Relaxed structures from a DFT study of O on Te's site in free-standing monolayer 2H-MoTe2

They can include metastable forms and reference structures, such as a clean host or a free molecule. Learned potentials proposed many of the starting structures, and made any amorphous part.

A slab (Mo36OTe71, charge +2), relaxed in r2SCAN+rVV10:
108
Lattice="21.2375 0 0 -10.6187 18.3922 0 0 0 20" pbc="T T F"
Te 0.001 2.046 7.983
Te 3.525 2.063 8.335
Te 17.713 2.063 8.336
Te -1.775 5.084 8.331
Te 1.777 5.085 8.332
Te -8.878 17.38 8.34
Te 8.878 17.379 8.341
Te 7.071 2.048 8.393
Te 14.166 2.047 8.393
Te 10.619 2.053 8.413
Te 5.32 5.118 8.376
Te 8.853 5.11 8.414
Te 12.384 5.111 8.414
Te 15.92 5.117 8.375
Te -3.544 8.166 8.392
Te 0.001 8.176 8.367
Te 3.545 8.165 8.393
Te 7.079 8.176 8.415
Te 10.619 8.179 8.426
Te 14.158 8.174 8.414
Te -5.314 11.242 8.418
Te -1.77 11.237 8.402
Te 1.77 11.238 8.403
Te 5.315 11.241 8.417
Te 8.854 11.239 8.417
Te 12.383 11.24 8.416
Te -7.086 14.309 8.397
Te -3.547 14.305 8.402
Te 0.001 14.31 8.409
Te 3.546 14.304 8.403
Te 7.085 14.31 8.398
Te 10.619 14.303 8.376
Te -5.309 17.376 8.362
Te -1.769 17.373 8.403
Te 1.769 17.374 8.403
Te 5.31 17.375 8.361
Mo 0 0.235 10.04
Mo -1.581 2.956 10.031
Mo 1.583 2.957 10.03
Mo 3.51 0.014 10.126
Mo 17.726 0.014 10.126
Mo -0.001 6.097 10.124
Mo 7.061 0.002 10.186
Mo 10.618 0.008 10.204
Mo 14.179 0 10.186
Mo 5.278 3.083 10.167
Mo 8.831 3.063 10.207
Mo 12.408 3.065 10.206
Mo 15.958 3.083 10.166
Mo 3.529 6.093 10.165
Mo 7.075 6.125 10.205
Mo 10.618 6.133 10.219
Mo 14.165 6.123 10.204
Mo 17.711 6.093 10.164
Mo -5.304 9.187 10.206
Mo -1.769 9.175 10.185
Mo 1.771 9.176 10.186
Mo 5.302 9.189 10.208
Mo 8.842 9.197 10.22
Mo 12.397 9.199 10.219
Mo -3.533 12.263 10.205
Mo -0.001 12.26 10.201
Mo 3.535 12.261 10.206
Mo 7.094 12.274 10.209
Mo 10.618 12.286 10.209
Mo 14.143 12.272 10.208
Mo -1.783 15.328 10.201
Mo 1.783 15.33 10.202
Mo 8.875 15.35 10.171
Mo -5.322 15.354 10.187
Mo 5.321 15.355 10.187
Mo 12.363 15.352 10.17
O 0.001 2.056 10.988
Te 3.397 2.064 11.9
Te 17.84 2.064 11.899
Te -1.708 4.974 11.903
Te 1.708 4.975 11.902
Te -8.937 17.494 11.906
Te 8.937 17.492 11.905
Te 7.028 2.047 11.984
Te 14.209 2.046 11.983
Te 10.62 2.05 12.001
Te 5.279 5.095 11.987
Te 8.839 5.102 12.01
Te 12.399 5.103 12.01
Te 15.96 5.095 11.986
Te -3.52 8.128 11.982
Te 0.001 8.112 11.962
Te 3.519 8.127 11.984
Te 7.065 8.166 12.011
Te 10.62 8.178 12.017
Te 14.172 8.165 12.011
Te -5.31 11.242 11.999
Te -1.766 11.217 11.994
Te 1.765 11.219 11.994
Te 5.311 11.243 12.001
Te 8.853 11.253 12.013
Te 12.384 11.253 12.013
Te -7.103 14.348 11.984
Te -3.56 14.317 11.995
Te 0 14.309 11.994
Te 3.559 14.316 11.995
Te 7.103 14.349 11.985
Te 10.619 14.349 11.995
Te -5.362 17.408 11.968
Te -1.786 17.379 11.992
Te 1.786 17.381 11.992
Te 5.363 17.408 11.97

A slab (Mo36OTe71, charge +1, net moment 1 μB), relaxed in r2SCAN+rVV10:
108
Lattice="21.2375 0 0 -10.6187 18.3922 0 0 0 20" pbc="T T F"
Te -0.001 2.046 7.985
Te 3.523 2.064 8.337
Te 17.713 2.064 8.337
Te -1.778 5.085 8.335
Te 1.777 5.084 8.335
Te -8.877 17.379 8.339
Te 8.877 17.379 8.338
Te 7.071 2.049 8.397
Te 14.165 2.049 8.396
Te 10.618 2.051 8.413
Te 5.318 5.117 8.377
Te 8.851 5.111 8.417
Te 12.385 5.111 8.417
Te 15.919 5.117 8.377
Te -3.543 8.166 8.396
Te -0.001 8.176 8.366
Te 3.543 8.166 8.396
Te 7.08 8.175 8.416
Te 10.618 8.177 8.425
Te 14.157 8.176 8.417
Te -5.314 11.24 8.416
Te -1.771 11.237 8.405
Te 1.771 11.237 8.405
Te 5.314 11.24 8.416
Te 8.851 11.239 8.417
Te 12.385 11.239 8.417
Te -7.087 14.31 8.398
Te -3.545 14.305 8.405
Te -0.001 14.307 8.408
Te 3.545 14.305 8.405
Te 7.086 14.31 8.398
Te 10.618 14.3 8.377
Te -5.31 17.374 8.362
Te -1.77 17.374 8.406
Te 1.769 17.374 8.406
Te 5.309 17.375 8.363
Mo -0.001 0.228 10.036
Mo -1.582 2.957 10.032
Mo 1.58 2.957 10.032
Mo 3.511 0.015 10.124
Mo 17.726 0.015 10.124
Mo 0 6.098 10.123
Mo 7.056 0.002 10.186
Mo 10.618 0.008 10.204
Mo 14.181 0.002 10.186
Mo 5.275 3.083 10.166
Mo 8.835 3.064 10.206
Mo 12.402 3.063 10.206
Mo 15.962 3.083 10.166
Mo 3.529 6.092 10.165
Mo 7.07 6.124 10.205
Mo 10.619 6.133 10.218
Mo 14.167 6.125 10.205
Mo 17.707 6.092 10.166
Mo -5.303 9.188 10.207
Mo -1.765 9.175 10.186
Mo 1.764 9.175 10.186
Mo 5.303 9.188 10.206
Mo 8.844 9.198 10.218
Mo 12.392 9.198 10.219
Mo -3.539 12.261 10.204
Mo 0 12.26 10.2
Mo 3.538 12.261 10.204
Mo 7.089 12.273 10.207
Mo 10.618 12.281 10.206
Mo 14.148 12.273 10.207
Mo -1.778 15.329 10.201
Mo 1.777 15.328 10.201
Mo -5.323 15.353 10.186
Mo 5.323 15.352 10.186
Mo 8.877 15.353 10.167
Mo 12.359 15.353 10.167
O -0.001 2.051 10.985
Te 3.395 2.062 11.898
Te 17.841 2.062 11.898
Te -1.71 4.975 11.9
Te 1.709 4.975 11.901
Te -8.937 17.491 11.901
Te 8.936 17.491 11.902
Te 7.028 2.047 11.98
Te 10.618 2.048 12.001
Te 14.209 2.047 11.98
Te 5.278 5.094 11.986
Te 8.838 5.103 12.006
Te 12.399 5.103 12.006
Te 15.959 5.094 11.986
Te -3.519 8.129 11.98
Te 0 8.112 11.962
Te 3.518 8.129 11.979
Te 7.067 8.167 12.007
Te 10.618 8.177 12.015
Te 14.17 8.167 12.008
Te -5.311 11.242 11.999
Te -1.767 11.219 11.99
Te 1.767 11.219 11.99
Te 5.31 11.242 11.998
Te 8.851 11.254 12.008
Te 12.385 11.253 12.008
Te -7.106 14.349 11.979
Te -3.559 14.317 11.99
Te 0 14.307 11.994
Te 3.558 14.317 11.99
Te 7.105 14.349 11.979
Te 10.618 14.345 11.988
Te -5.365 17.406 11.967
Te -1.787 17.38 11.989
Te 1.787 17.38 11.989
Te 5.364 17.406 11.966

A slab (Mo36OTe71), relaxed in r2SCAN+rVV10:
108
Lattice="21.2375 0 0 -10.6187 18.3922 0 0 0 20" pbc="T T F"
Te 0 2.044 7.99
Te 3.52 2.064 8.34
Te 17.717 2.064 8.34
Te -1.777 5.083 8.34
Te 1.777 5.083 8.34
Te -8.876 17.378 8.34
Te 8.876 17.378 8.34
Te 7.071 2.05 8.397
Te 10.619 2.049 8.41
Te 14.166 2.05 8.397
Te 5.316 5.113 8.376
Te 8.85 5.111 8.415
Te 12.387 5.111 8.415
Te 15.921 5.113 8.376
Te -3.541 8.165 8.397
Te 0 8.173 8.364
Te 3.54 8.165 8.397
Te 7.081 8.175 8.415
Te 10.619 8.175 8.418
Te 14.157 8.175 8.415
Te -5.314 11.238 8.41
Te -1.772 11.237 8.405
Te 1.772 11.237 8.405
Te 5.313 11.238 8.41
Te 8.849 11.238 8.415
Te 12.388 11.238 8.415
Te -7.088 14.31 8.397
Te -3.544 14.305 8.405
Te 0 14.306 8.403
Te 3.543 14.305 8.405
Te 7.088 14.31 8.397
Te 10.619 14.297 8.376
Te -5.311 17.372 8.364
Te -1.771 17.374 8.405
Te 1.771 17.374 8.405
Te 5.311 17.372 8.364
Mo 0 0.219 10.037
Mo -1.58 2.957 10.037
Mo 1.58 2.957 10.037
Mo 3.512 0.016 10.124
Mo 17.725 0.016 10.124
Mo 0 6.1 10.124
Mo 7.054 0.003 10.183
Mo 10.619 0.006 10.2
Mo 14.183 0.003 10.183
Mo 5.271 3.081 10.165
Mo 8.839 3.064 10.202
Mo 12.399 3.064 10.202
Mo 15.965 3.08 10.165
Mo 3.533 6.091 10.165
Mo 7.067 6.124 10.201
Mo 10.618 6.132 10.212
Mo 14.171 6.124 10.201
Mo 17.704 6.091 10.165
Mo -5.303 9.189 10.202
Mo -1.759 9.174 10.183
Mo 1.759 9.174 10.183
Mo 5.303 9.189 10.202
Mo 8.85 9.196 10.212
Mo 12.388 9.196 10.212
Mo -7.083 12.271 10.202
Mo -3.545 12.259 10.2
Mo 0 12.26 10.197
Mo 3.545 12.259 10.2
Mo 7.083 12.271 10.202
Mo 10.619 12.276 10.201
Mo -5.324 15.348 10.183
Mo -1.772 15.329 10.197
Mo 1.772 15.328 10.197
Mo 5.324 15.348 10.183
Mo 8.881 15.352 10.165
Mo 12.357 15.352 10.165
O 0 2.044 10.985
Te 3.396 2.059 11.899
Te 17.841 2.059 11.899
Te -1.711 4.978 11.9
Te 1.711 4.978 11.899
Te -8.934 17.487 11.899
Te 8.934 17.487 11.9
Te 7.03 2.048 11.974
Te 10.619 2.045 11.996
Te 14.207 2.048 11.974
Te 5.28 5.092 11.984
Te 8.838 5.104 11.999
Te 12.399 5.104 11.999
Te 15.957 5.092 11.984
Te -3.519 8.131 11.973
Te 0 8.113 11.962
Te 3.518 8.131 11.974
Te 7.069 8.168 11.999
Te 10.619 8.175 12.01
Te 14.168 8.168 11.999
Te -5.311 11.239 11.995
Te -1.769 11.221 11.983
Te 1.768 11.221 11.983
Te 5.311 11.239 11.996
Te 8.85 11.252 11.999
Te 12.387 11.252 11.999
Te -7.107 14.346 11.974
Te -3.556 14.316 11.983
Te 0 14.305 11.991
Te 3.556 14.316 11.983
Te 7.107 14.346 11.974
Te 10.619 14.339 11.984
Te -5.363 17.402 11.962
Te -1.787 17.38 11.983
Te 1.787 17.38 11.983
Te 5.363 17.402 11.963

A slab (Mo36OTe71, charge -1, net moment 1 μB), relaxed in r2SCAN+rVV10:
108
Lattice="21.2375 0 0 -10.6187 18.3922 0 0 0 20" pbc="T T F"
Te -0.066 2.006 7.976
Te 17.671 2.044 8.336
Te -1.78 5.063 8.347
Te 8.836 17.348 8.335
Te -8.895 17.385 8.347
Te 7.093 2.049 8.391
Te 10.621 2.04 8.418
Te 14.149 2.038 8.402
Te 3.524 2.106 8.39
Te 1.815 5.065 8.391
Te 5.341 5.128 8.383
Te 8.857 5.106 8.437
Te 12.386 5.107 8.431
Te 15.916 5.106 8.388
Te -3.539 8.155 8.411
Te 0.005 8.155 8.374
Te 3.55 8.184 8.391
Te 7.08 8.183 8.438
Te 10.618 8.174 8.432
Te 14.156 8.173 8.429
Te -5.317 11.236 8.421
Te -1.777 11.229 8.414
Te 1.765 11.229 8.422
Te 5.307 11.244 8.418
Te 8.845 11.239 8.43
Te 12.386 11.239 8.429
Te -7.096 14.316 8.41
Te -3.553 14.304 8.414
Te -0.012 14.298 8.41
Te 3.527 14.298 8.412
Te 7.069 14.3 8.403
Te 10.609 14.297 8.387
Te -5.323 17.384 8.373
Te -1.782 17.372 8.421
Te 1.758 17.364 8.412
Te 5.285 17.357 8.368
Mo -0.062 0.185 10.036
Mo -1.64 2.92 10.037
Mo 1.464 2.889 10.034
Mo 3.498 0.012 10.129
Mo 17.696 -0.002 10.126
Mo -0.011 6.089 10.13
Mo 7.046 0.015 10.192
Mo 10.617 0.001 10.209
Mo 8.852 3.042 10.215
Mo 5.364 3.112 10.182
Mo 12.396 3.053 10.213
Mo 15.939 3.066 10.173
Mo 7.079 6.131 10.218
Mo 10.625 6.135 10.227
Mo 14.172 6.121 10.212
Mo 17.703 6.077 10.174
Mo 3.607 6.155 10.183
Mo -5.303 9.187 10.213
Mo -1.755 9.168 10.192
Mo 1.766 9.16 10.193
Mo 5.29 9.211 10.215
Mo 8.856 9.201 10.227
Mo 12.387 9.195 10.225
Mo -7.084 12.273 10.212
Mo -3.549 12.256 10.209
Mo -0.011 12.257 10.205
Mo 3.54 12.261 10.21
Mo 7.072 12.274 10.213
Mo 10.616 12.278 10.211
Mo -1.779 15.32 10.205
Mo 1.758 15.32 10.205
Mo 5.306 15.338 10.19
Mo 8.855 15.338 10.172
Mo -5.328 15.354 10.191
Mo 12.344 15.358 10.173
Mo 3.548 18.385 10.19
O -0.099 1.988 11.007
Te 17.803 2.038 11.908
Te 3.399 2.098 11.858
Te -1.713 4.95 11.899
Te 1.746 4.961 11.859
Te -8.959 17.5 11.898
Te 8.897 17.465 11.909
Te 7.056 2.042 12.005
Te 10.624 2.034 12.011
Te 14.193 2.034 11.986
Te 5.305 5.106 12.011
Te 8.848 5.097 12.006
Te 12.401 5.099 12.008
Te 15.955 5.082 11.99
Te -3.515 8.12 11.978
Te 0.003 8.093 11.968
Te 3.526 8.155 12.006
Te 7.068 8.179 12.006
Te 10.62 8.175 12.024
Te 14.169 8.166 12.008
Te -5.313 11.238 12.004
Te -1.774 11.213 11.991
Te 1.76 11.214 11.985
Te 5.304 11.249 12.011
Te 8.846 11.256 12.008
Te 12.386 11.255 12.007
Te -3.566 14.316 11.99
Te -0.011 14.299 12.001
Te 3.541 14.312 11.993
Te 7.088 14.341 11.985
Te 10.608 14.343 11.989
Te -7.114 14.354 11.977
Te -5.379 17.414 11.967
Te -1.798 17.376 11.984
Te 1.776 17.368 11.992
Te 5.342 17.39 11.968

A slab (Mo36OTe71, charge -1, net moment 1 μB), relaxed in HSE06:
108
Lattice="21.0747 0 0 -10.5374 18.2512 0 0 0 20" pbc="T T F"
Te -0.076 1.989 7.984
Te 17.535 2.026 8.335
Te 8.773 17.217 8.342
Te -8.819 17.257 8.348
Te 7.072 2.019 8.372
Te 10.558 2.023 8.415
Te 14.049 2.023 8.401
Te 3.502 2.097 8.411
Te -1.768 5.027 8.35
Te 1.791 5.041 8.392
Te 5.291 5.083 8.408
Te 8.795 5.061 8.434
Te 12.296 5.069 8.424
Te 15.794 5.07 8.384
Te -3.511 8.098 8.41
Te 0.004 8.104 8.375
Te 3.521 8.142 8.376
Te 7.025 8.116 8.436
Te 10.537 8.112 8.432
Te 14.048 8.114 8.426
Te -5.275 11.154 8.419
Te -1.762 11.15 8.413
Te 1.754 11.151 8.419
Te 5.273 11.161 8.418
Te 8.782 11.154 8.425
Te 12.293 11.156 8.426
Te -7.037 14.213 8.415
Te -3.52 14.198 8.412
Te -0.004 14.192 8.408
Te 3.508 14.19 8.41
Te 7.022 14.191 8.403
Te 10.532 14.188 8.384
Te -1.756 17.236 8.422
Te 1.754 17.23 8.409
Te 5.25 17.222 8.367
Te -5.272 17.255 8.376
Mo -0.055 0.183 10.036
Mo -1.641 2.898 10.035
Mo 1.423 2.875 10.033
Mo 3.479 0.002 10.128
Mo 17.558 -0.001 10.122
Mo -0.019 6.056 10.127
Mo 7.009 0.014 10.188
Mo 10.551 0 10.201
Mo 5.38 3.038 10.182
Mo 8.805 3.013 10.207
Mo 12.312 3.034 10.204
Mo 15.823 3.047 10.165
Mo 17.561 6.033 10.164
Mo 7.04 6.083 10.21
Mo 10.55 6.082 10.216
Mo 14.063 6.076 10.201
Mo 3.546 6.155 10.177
Mo -5.262 9.12 10.203
Mo -1.742 9.107 10.184
Mo 1.755 9.103 10.185
Mo 5.249 9.141 10.207
Mo 8.785 9.135 10.216
Mo 12.294 9.128 10.215
Mo -7.029 12.181 10.204
Mo -3.521 12.167 10.2
Mo -0.008 12.17 10.197
Mo 3.516 12.171 10.201
Mo 7.026 12.179 10.205
Mo 10.536 12.186 10.203
Mo -5.274 15.241 10.185
Mo -1.757 15.2 10.198
Mo 1.753 15.205 10.197
Mo 5.271 15.221 10.183
Mo 8.796 15.218 10.167
Mo 12.245 15.244 10.166
Mo 3.528 18.242 10.182
O -0.115 1.969 11.012
Te 3.386 2.091 11.834
Te 17.66 2.022 11.9
Te -1.707 4.919 11.884
Te 1.725 4.941 11.851
Te 8.83 17.329 11.895
Te -8.882 17.364 11.89
Te 7.043 2.011 12.016
Te 10.562 2.018 11.996
Te 14.093 2.02 11.969
Te 15.831 5.048 11.975
Te 5.26 5.069 11.975
Te 8.788 5.054 11.991
Te 12.311 5.062 11.993
Te 0.002 8.045 11.954
Te -3.488 8.062 11.96
Te 3.498 8.117 12.006
Te 7.015 8.114 11.989
Te 10.538 8.112 12.002
Te 14.061 8.106 11.991
Te -1.759 11.134 11.975
Te 1.749 11.137 11.971
Te -5.271 11.155 11.989
Te 5.269 11.166 11.993
Te 8.782 11.17 11.994
Te 12.293 11.169 11.992
Te -7.056 14.249 11.959
Te -3.531 14.208 11.978
Te -0.002 14.192 11.987
Te 3.52 14.203 11.979
Te 7.04 14.23 11.97
Te 10.532 14.231 11.978
Te -1.769 17.238 11.97
Te 1.772 17.235 11.979
Te -5.324 17.283 11.957
Te 5.304 17.254 11.957

A slab (Mo36OTe71, charge -2), relaxed in HSE06:
108
Lattice="21.0747 0 0 -10.5374 18.2512 0 0 0 20" pbc="T T F"
Te -0.098 1.972 7.98
Te 17.514 2.013 8.338
Te 8.743 17.206 8.338
Te 7.061 2.034 8.383
Te 10.549 2.023 8.427
Te 14.038 2.02 8.412
Te 3.511 2.131 8.428
Te -1.757 5.007 8.367
Te 1.844 5.02 8.428
Te 5.325 5.105 8.387
Te 12.297 5.07 8.443
Te 15.802 5.065 8.4
Te -3.502 8.094 8.418
Te 0.015 8.092 8.377
Te 3.535 8.144 8.382
Te 10.542 8.116 8.44
Te 14.054 8.113 8.44
Te -1.761 11.145 8.421
Te 1.754 11.144 8.437
Te -5.272 11.154 8.427
Te 5.269 11.17 8.427
Te 8.781 11.16 8.443
Te 12.296 11.159 8.44
Te -7.037 14.216 8.418
Te -3.524 14.199 8.421
Te -0.011 14.191 8.416
Te 3.496 14.191 8.42
Te 7.011 14.192 8.413
Te 10.53 14.197 8.401
Te -1.768 17.243 8.437
Te 1.742 17.228 8.42
Te 5.232 17.219 8.38
Te -8.837 17.27 8.367
Te -5.281 17.263 8.377
Te 8.798 5.067 8.456
Te 7.029 8.131 8.456
Mo 20.965 0.18 10.04
Mo 1.389 2.832 10.01
Mo 19.419 2.858 10.04
Mo 3.483 0.019 10.126
Mo 0.002 6.052 10.126
Mo 7.005 18.242 10.13
Mo 6.991 0.031 10.192
Mo 10.543 0.002 10.212
Mo 8.795 3.004 10.219
Mo 12.305 3.028 10.217
Mo 15.812 3.035 10.175
Mo 5.392 3.112 10.185
Mo 17.573 6.036 10.174
Mo 7.036 6.092 10.224
Mo 10.554 6.097 10.23
Mo 14.07 6.075 10.213
Mo 3.633 6.161 10.185
Mo -5.252 9.122 10.211
Mo -1.734 9.101 10.189
Mo 1.765 9.085 10.192
Mo 8.8 9.137 10.23
Mo 12.296 9.129 10.226
Mo 5.241 9.161 10.219
Mo -7.021 12.186 10.212
Mo -3.52 12.165 10.208
Mo -0.014 12.17 10.205
Mo 3.515 12.176 10.212
Mo 7.018 12.188 10.217
Mo 10.539 12.192 10.213
Mo -5.281 15.244 10.19
Mo -1.763 15.199 10.205
Mo 1.74 15.203 10.207
Mo 5.258 15.217 10.194
Mo 8.777 15.221 10.176
Mo 12.256 15.245 10.175
Mo 3.512 18.242 10.194
O -0.151 1.942 11.032
Te 3.381 2.12 11.802
Te 1.77 4.914 11.801
Te 17.642 2.011 11.913
Te -1.689 4.902 11.878
Te 8.805 17.318 11.913
Te -8.894 17.381 11.879
Te 7.023 2.025 12.017
Te 10.552 2.017 12.008
Te 14.083 2.017 11.982
Te 15.841 5.043 11.979
Te 5.284 5.081 12.013
Te 8.79 5.057 11.995
Te 12.313 5.063 12.001
Te 0.011 8.026 11.959
Te -3.477 8.061 11.968
Te 3.507 8.116 12.017
Te 7.016 8.129 11.995
Te 10.545 8.118 12.02
Te 14.07 8.107 11.997
Te -1.758 11.127 11.981
Te 1.747 11.127 11.971
Te -5.267 11.156 11.996
Te 5.264 11.175 12.008
Te 8.784 11.177 12.001
Te 12.298 11.175 11.998
Te -3.538 14.21 11.981
Te -0.013 14.19 11.996
Te 3.508 14.204 11.99
Te 7.031 14.234 11.982
Te 10.53 14.242 11.98
Te -7.053 14.254 11.969
Te -1.786 17.246 11.971
Te 1.76 17.233 11.99
Te -5.34 17.293 11.959
Te 5.29 17.252 11.965

A slab (Mo36OTe71), relaxed in HSE06:
108
Lattice="21.0747 0 0 -10.5374 18.2512 0 0 0 20" pbc="T T F"
Te -0.005 2.027 8.006
Te 3.488 2.045 8.345
Te 17.578 2.045 8.344
Te -1.766 5.042 8.345
Te 1.757 5.042 8.344
Te -8.812 17.245 8.344
Te 8.803 17.245 8.345
Te 7.012 2.033 8.397
Te 10.533 2.032 8.409
Te 14.054 2.033 8.398
Te 5.272 5.074 8.374
Te 8.778 5.07 8.415
Te 12.287 5.07 8.413
Te 15.793 5.074 8.374
Te -3.518 8.101 8.398
Te -0.005 8.11 8.364
Te 3.509 8.1 8.398
Te 7.022 8.112 8.414
Te 10.533 8.111 8.416
Te 14.043 8.111 8.414
Te 1.754 11.15 8.406
Te -5.277 11.15 8.409
Te -1.763 11.15 8.406
Te 5.268 11.15 8.409
Te 8.777 11.15 8.414
Te 12.289 11.15 8.413
Te -7.039 14.199 8.398
Te -3.52 14.194 8.405
Te -0.005 14.195 8.403
Te 3.511 14.194 8.406
Te 7.029 14.199 8.398
Te 10.533 14.185 8.374
Te -5.274 17.236 8.364
Te -1.762 17.24 8.406
Te 1.753 17.24 8.405
Te 5.264 17.236 8.365
Mo -0.004 0.214 10.037
Mo -1.575 2.933 10.037
Mo 1.565 2.934 10.037
Mo 3.485 0.011 10.121
Mo 17.58 0.013 10.122
Mo -0.004 6.056 10.122
Mo 6.994 0.001 10.176
Mo 10.533 0.006 10.192
Mo 14.07 0 10.177
Mo 8.767 3.039 10.194
Mo 12.298 3.04 10.194
Mo 5.229 3.06 10.158
Mo 15.838 3.059 10.158
Mo 3.506 6.041 10.158
Mo 17.56 6.042 10.158
Mo 7.007 6.076 10.192
Mo 10.533 6.085 10.204
Mo 14.057 6.075 10.192
Mo -1.75 9.102 10.176
Mo 1.74 9.102 10.177
Mo 5.258 9.118 10.194
Mo 8.778 9.123 10.204
Mo 12.287 9.124 10.204
Mo 15.807 9.118 10.194
Mo -3.523 12.163 10.192
Mo -0.004 12.166 10.19
Mo 3.514 12.163 10.193
Mo 7.023 12.175 10.194
Mo 10.533 12.181 10.192
Mo 14.042 12.175 10.194
Mo -5.286 15.23 10.176
Mo -1.762 15.208 10.19
Mo 1.752 15.209 10.19
Mo 5.278 15.229 10.177
Mo 8.81 15.231 10.158
Mo 12.254 15.232 10.158
O -0.004 2.027 10.979
Te 3.372 2.042 11.887
Te 17.693 2.042 11.888
Te -1.706 4.944 11.887
Te 1.697 4.943 11.888
Te -8.867 17.346 11.888
Te 8.858 17.346 11.887
Te 6.972 2.031 11.959
Te 10.533 2.029 11.981
Te 14.093 2.031 11.958
Te 5.237 5.053 11.971
Te 8.766 5.064 11.983
Te 12.299 5.065 11.984
Te 15.828 5.054 11.97
Te -3.497 8.067 11.958
Te -0.005 8.053 11.952
Te 3.488 8.067 11.958
Te 7.011 8.104 11.983
Te 10.533 8.111 11.994
Te 14.054 8.104 11.983
Te -1.76 11.134 11.968
Te 1.751 11.134 11.968
Te -5.275 11.152 11.981
Te 5.266 11.152 11.981
Te 8.778 11.164 11.983
Te 12.288 11.164 11.983
Te -7.057 14.234 11.957
Te -3.533 14.204 11.968
Te -0.005 14.194 11.978
Te 3.523 14.205 11.968
Te 7.048 14.234 11.959
Te 10.533 14.225 11.97
Te -1.778 17.245 11.968
Te 1.768 17.245 11.969
Te -5.323 17.265 11.952
Te 5.314 17.265 11.952

A slab (Mo36OTe71, charge -1, net moment 1 μB), relaxed in HSE06:
108
Lattice="21.0747 0 0 -10.5374 18.2512 0 0 0 20" pbc="T T F"
Te -0.005 2.109 7.983
Te 3.476 2.047 8.346
Te 17.594 2.055 8.349
Te -1.769 5.093 8.333
Te 1.769 5.085 8.339
Te 7.005 2.026 8.413
Te 10.535 2.029 8.419
Te 14.064 2.029 8.411
Te 5.273 5.075 8.383
Te 8.78 5.066 8.426
Te 12.292 5.066 8.426
Te 15.8 5.077 8.384
Te -3.509 8.113 8.402
Te 0.003 8.135 8.367
Te 3.515 8.114 8.402
Te 7.025 8.108 8.425
Te 10.538 8.109 8.433
Te 14.052 8.107 8.426
Te -5.255 11.137 8.417
Te 5.265 11.144 8.42
Te 8.777 11.146 8.438
Te 12.307 11.142 8.435
Te -1.752 11.158 8.411
Te 1.758 11.159 8.411
Te -6.994 14.155 8.373
Te -3.512 14.194 8.424
Te 0.001 14.198 8.41
Te 3.514 14.195 8.421
Te 7.003 14.168 8.378
Te 10.537 14.164 8.411
Te -8.848 17.208 8.411
Te -5.286 17.227 8.376
Te -1.761 17.239 8.413
Te 1.757 17.24 8.413
Te 5.279 17.233 8.377
Te 8.824 17.216 8.392
Mo -0.023 0.368 10.032
Mo -1.574 3.011 10.033
Mo 1.57 2.996 10.034
Mo 3.493 0.023 10.127
Mo 17.578 0.027 10.127
Mo -0.001 6.085 10.12
Mo 10.535 0.004 10.201
Mo 8.768 3.035 10.203
Mo 12.302 3.036 10.203
Mo 5.216 3.062 10.164
Mo 15.852 3.064 10.164
Mo 3.512 6.063 10.165
Mo 7.009 6.072 10.202
Mo 10.536 6.078 10.215
Mo 14.064 6.072 10.202
Mo 17.566 6.064 10.164
Mo -5.253 9.111 10.205
Mo -1.742 9.115 10.183
Mo 1.747 9.116 10.183
Mo 5.259 9.114 10.205
Mo 8.775 9.113 10.218
Mo 12.301 9.113 10.218
Mo 10.546 12.149 10.212
Mo -6.99 12.159 10.209
Mo -3.507 12.155 10.203
Mo 0.003 12.17 10.198
Mo 3.511 12.159 10.203
Mo 7.002 12.173 10.209
Mo -8.722 15.113 10.183
Mo 8.736 15.14 10.178
Mo -5.29 15.213 10.189
Mo -1.749 15.212 10.199
Mo 1.751 15.213 10.199
Mo 5.289 15.217 10.187
Mo -3.543 18.238 10.185
Mo 3.536 18.244 10.184
O -0.006 2.155 11.01
Te -8.899 17.313 11.834
Te 3.352 2.049 11.887
Te 17.719 2.058 11.884
Te -1.701 4.985 11.898
Te 1.701 4.979 11.893
Te 8.878 17.325 11.852
Te 6.963 2.026 11.958
Te 10.535 2.026 11.988
Te 14.106 2.029 11.96
Te 5.235 5.053 11.976
Te 8.767 5.058 11.991
Te 12.305 5.059 11.992
Te 15.839 5.055 11.975
Te -3.484 8.075 11.97
Te 0.003 8.07 11.956
Te 3.49 8.077 11.969
Te 7.011 8.097 11.995
Te 10.538 8.106 12.004
Te 14.066 8.097 11.994
Te -5.248 11.135 11.998
Te -1.747 11.138 11.98
Te 1.753 11.14 11.98
Te 5.258 11.143 11.994
Te 8.774 11.156 11.991
Te 12.31 11.152 11.994
Te -7.002 14.186 12.017
Te -3.521 14.204 11.972
Te 0.002 14.197 11.989
Te 3.524 14.207 11.973
Te 7.014 14.202 12.008
Te 10.534 14.2 11.975
Te -1.776 17.245 11.978
Te 1.773 17.246 11.977
Te -5.336 17.26 11.956
Te 5.329 17.265 11.955
